Computed properties of LaAuOSe (P4/nmm)

This crystal was built from LaAgOSe (P4/nmm; itself a constructed crystal) by replacing Ag by Au.

Method
Our DFT code relaxed the cell in r2SCAN, with our DFT code's soft PAW datasets, plane waves to 500 eV, Gaussian smearing of 0.02 eV. That geometry also served for the hybrid HSE06 (our DFT code). A copy was also relaxed with PBEsol (our DFT code).

Computing times, on virtual CPUs of a shared AMD EPYC server
Method | k-points | One run
r2SCAN (our DFT code) | 7×7×3 | 28 s on 1 CPU
PBEsol (our DFT code) | 7×7×3 | 19 s on 1 CPU
r2SCAN+D3(BJ) (our DFT code) | 7×7×3 | 16 s on 1 CPU
MS1 (VASP) | 7×7×3 | not given
DD-RSH-CAM (VASP) | 4×4×2 | not given
HSE06 (our DFT code) | 4×4×2 | 60 s on 1 CPU
One run is the wall time to compute the 8-atom cell from scratch, at fixed geometry with those k-points, plus any analysis of its bands, orbitals and charges, which differs between methods. One run of DD-RSH-CAM (VASP) leaves out the run for its permittivity. Semilocal runs correct the energies, forces and stresses of HSE06 (our DFT code) for a coarse k-mesh, and a single run's time leaves them out.

A machine-learned potential finds that this structure, once disturbed, distorts and gains at least 104 meV per atom. The HSE06 k-mesh is coarse, which can put its gap about 0.05 eV off.

Structure
The crystal is tetragonal (P4/nmm). Its primitive cell in extended XYZ format, in Å:
8
Lattice="0 2.9111 -2.9111 0 2.9111 2.9111 9.3736 0 0" pbc="T T T"
O 4.687 0 0
O 4.687 2.911 0
Se 7.478 1.456 -1.456
Se 1.895 1.456 1.456
Au 0 0 0
Au 0 2.911 0
La 3.466 1.456 -1.456
La 5.907 1.456 1.456

La has 4 O at 2.39 Å.

Properties
Property | Method and value
Band gap (eV) | r2SCAN gives 0.76, HSE06 gives 1.32, PBEsol gives 0.38
Formation energy (eV/atom) | r2SCAN gives −2.060, PBEsol gives −1.901
Volume per atom (Å³) | r2SCAN gives 19.86, PBEsol gives 18.96
Harmonic-mean electron mass (m_e) | r2SCAN gives 0.237, HSE06 gives 0.254, PBEsol gives 0.151
Harmonic-mean hole mass (m_e) | r2SCAN gives 0.45, HSE06 gives 0.48, PBEsol gives 0.29
Highest TO phonon at Γ (cm⁻¹) | r2SCAN gives 425, PBEsol gives 414

In r2SCAN the gap is direct; the valence edge is mainly Se p and Au d; the conduction edge is mainly Se p and Au s.

Stability
At 0 K, r2SCAN finds it unstable, with imaginary vibration at the zone centre (down to 75i cm⁻¹).